Computed properties of Y2ScCo2Zn4 (Pm)

This crystal was built from Y3Co2In4 (P-6; itself a constructed crystal) by replacing In by Zn, then replacing 33.3% of the Y by Sc in an ordered pattern.

We optimised the atoms and lattice with plane-wave r2SCAN in our DFT code, keeping the symmetry. For comparison we relaxed it with the hybrid HSE06 (our DFT code) and PBEsol (our DFT code).

Computing times, on virtual CPUs of a shared AMD EPYC server
Method | k-points | One run
r2SCAN (our DFT code) | 5×5×8 | 2.1 min on 1 CPU
PBEsol (our DFT code) | 5×5×8 | 68 s on 1 CPU
rMS-RPBEl (VASP) | 5×5×8 | not given
revTPSS (VASP) | 5×5×8 | not given
HSE06 (our DFT code) | 5×5×8 | 1.8 min on 6 CPUs
HSE12s (our DFT code) | 5×5×8 | 2.3 min on 6 CPUs
One run is the wall time to compute the 9-atom cell from scratch, at fixed geometry with those k-points, plus any analysis of its bands, orbitals and charges, which differs between methods.

The properties listed below are for a state with no moment on Co. HSE06 tends to make a metal's bands too wide and its moments too large, so a GGA is often nearer to measurement. The density of states is a broadened average over interpolated bands, and can be 20% or more from the value at the Fermi level itself.

The crystal is monoclinic (Pm). Its primitive cell in POSCAR format:
Y2ScCo2Zn4
1.0
6.9345 -0.0466 0
-3.5075 5.9958 0
0 0 3.7862
Co Sc Y Zn
2 1 2 4
Direct
0.9898 0.0021 0
0.3498 0.6965 0.5
0.5994 0.9742 0
0.0178 0.6039 0
0.3961 0.4192 0
0.6548 0.3015 0.5
0.2334 0.9943 0.5
0.9999 0.2394 0.5
0.7589 0.7688 0.5

Property | Method and value
Formation energy (eV/atom) | r2SCAN gives −0.234, HSE06 gives −0.128, PBEsol gives −0.294
Volume per atom (Å³) | r2SCAN gives 17.42, HSE06 gives 17.75, PBEsol gives 16.95
Bulk modulus (GPa) | r2SCAN gives 90, PBEsol gives 93
Density of states within 0.4 eV of E_F (states/eV per atom) | r2SCAN gives 0.74, HSE06 gives 0.52, PBEsol gives 0.78
Shear modulus (GPa) | r2SCAN gives 30, PBEsol gives 31
Debye temperature from elasticity (K) | r2SCAN gives 279, PBEsol gives 283

It has no band gap in r2SCAN. It has none in HSE06 or HSE12s either.

At 0 K, PBEsol finds no imaginary vibration at the zone centre. Its r2SCAN energy of mixing from Y3Co2Zn4 and Sc3Co2Zn4 in the P-6 structure is +8 meV/atom.